Relaxed surfaces of CsLaY2F10 (I4/mmm)

Miller indices refer to the conventional cell with roughly a = 8.3 Å, c = 12.1 Å. A slab's termination, or an adsorbate's site, needn't be the most stable one. Unless it was free, the lattice is the bulk crystal's, which may come from another functional.

A (101) slab (4 Cs, 40 F, 4 La and 8 Y atoms), relaxed in r2SCAN+rVV10:
56
Lattice="8.2531 0 0 -4.1266 7.3844 0 0 0 28.6545" pbc="T T F"
F 1.678 0.947 8.173
F 6.575 0.947 8.173
F 4.127 5.588 8.228
F -1.494 4.256 8.541
F 1.494 4.256 8.541
F 0 6.601 8.68
Cs 4.127 2.586 9.021
La 0 2.443 9.103
Y -2.196 6.321 9.153
Y 2.196 6.321 9.153
F 0 0.054 9.932
F 2.698 0.138 10.833
F 5.555 0.138 10.833
F -2.658 5.076 10.9
F 2.658 5.076 10.9
F -1.419 2.66 10.954
F 1.419 2.66 10.954
F 4.127 2.739 12.011
Cs 0 0.247 12.702
La 4.127 0.308 12.677
Y 2.162 3.855 12.673
Y 6.091 3.855 12.673
F 0 3.578 13.096
F -1.442 5.891 13.192
F 1.442 5.891 13.192
F 4.127 4.819 13.485
F 2.299 1.733 13.62
F 5.954 1.733 13.62
F 2.299 3.812 15.034
F 5.954 3.812 15.034
F 4.127 0.725 15.17
F -2.684 7.038 15.463
F 2.684 7.038 15.463
F 0 1.967 15.558
Y 2.162 1.69 15.981
Y 6.091 1.69 15.981
La 4.127 5.237 15.977
Cs 0 5.298 15.953
F 4.127 2.806 16.643
F -1.419 2.885 17.7
F 1.419 2.885 17.7
F 2.658 0.469 17.754
F 5.595 0.469 17.754
F -2.698 5.407 17.821
F 2.698 5.407 17.821
F 0 5.491 18.723
Y -1.931 6.608 19.502
Y 1.931 6.608 19.502
Cs 4.127 2.959 19.633
La 0 3.102 19.551
F 4.127 6.328 19.974
F 1.494 1.289 20.114
F 6.76 1.289 20.114
F 0 7.341 20.427
F -1.678 4.598 20.481
F 1.678 4.598 20.481

A (101) slab (6 Cs, 60 F, 6 La and 12 Y atoms), relaxed in r2SCAN+rVV10 with the first 34 atoms held:
84
Lattice="8.2531 0 0 -4.1266 7.3844 0 0 0 35.4987" pbc="T T F"
F 4.127 4.853 13.503
F 2.281 1.723 13.62
F 5.972 1.723 13.62
F 2.281 3.822 15.034
F 5.972 3.822 15.034
F 4.127 0.692 15.151
F -2.688 7.021 15.455
F 2.688 7.021 15.455
F 0 1.948 15.551
Y 2.159 1.673 15.959
Y 6.094 1.673 15.959
La 4.127 5.236 15.987
Cs 0 5.312 16.038
F 4.127 2.79 16.565
F 2.651 0.466 17.749
F 5.602 0.466 17.749
F -1.438 2.904 17.658
F 1.438 2.904 17.658
F -2.688 5.413 17.841
F 2.688 5.413 17.841
F 0 5.527 18.934
Cs 4.127 3.006 19.46
La 0 3.082 19.512
Y -1.967 6.644 19.54
Y 1.967 6.644 19.54
F 4.127 6.369 19.948
F 1.438 1.297 20.043
F 6.815 1.297 20.043
F 4.127 0.241 20.348
F -1.846 4.496 20.464
F 1.846 4.496 20.464
F -1.846 6.594 21.878
F 1.846 6.594 21.878
F 0 3.464 21.995
F 1.679 0.953 8.176
F 6.574 0.953 8.176
F 4.127 5.588 8.23
F -1.495 4.259 8.543
F 1.495 4.259 8.543
F 0 6.602 8.68
Cs 4.127 2.59 9.039
La 0 2.448 9.112
Y -2.196 6.324 9.153
Y 2.196 6.324 9.153
F 0 0.057 9.928
F 2.697 0.146 10.829
F 5.557 0.146 10.829
F -2.657 5.083 10.906
F 2.657 5.083 10.906
F -1.423 2.669 10.961
F 1.423 2.669 10.961
F 4.127 2.754 12.043
Cs 0 0.246 12.694
La 4.127 0.31 12.673
Y -2.159 3.866 12.686
Y 2.159 3.866 12.686
F 0 3.582 13.102
F -1.435 5.898 13.197
F 1.435 5.898 13.197
F 2.692 2.419 22.301
F 5.561 2.419 22.301
F 4.127 4.735 22.397
La 4.127 0.623 22.826
Cs 0 0.687 22.805
Y -1.967 4.451 22.813
Y 1.967 4.451 22.813
F 0 5.564 23.456
F -2.704 5.648 24.538
F 2.704 5.648 24.538
F -1.47 3.234 24.592
F 1.47 3.234 24.592
F 2.697 0.787 24.67
F 5.557 0.787 24.67
F 0 0.876 25.571
Y 1.93 1.994 26.346
Y 6.323 1.994 26.346
La 4.127 5.87 26.387
Cs 0 5.727 26.46
F 4.127 1.715 26.819
F 2.632 4.058 26.956
F 5.621 4.058 26.956
F 0 2.729 27.269
F -2.448 7.365 27.323
F 2.448 7.365 27.323
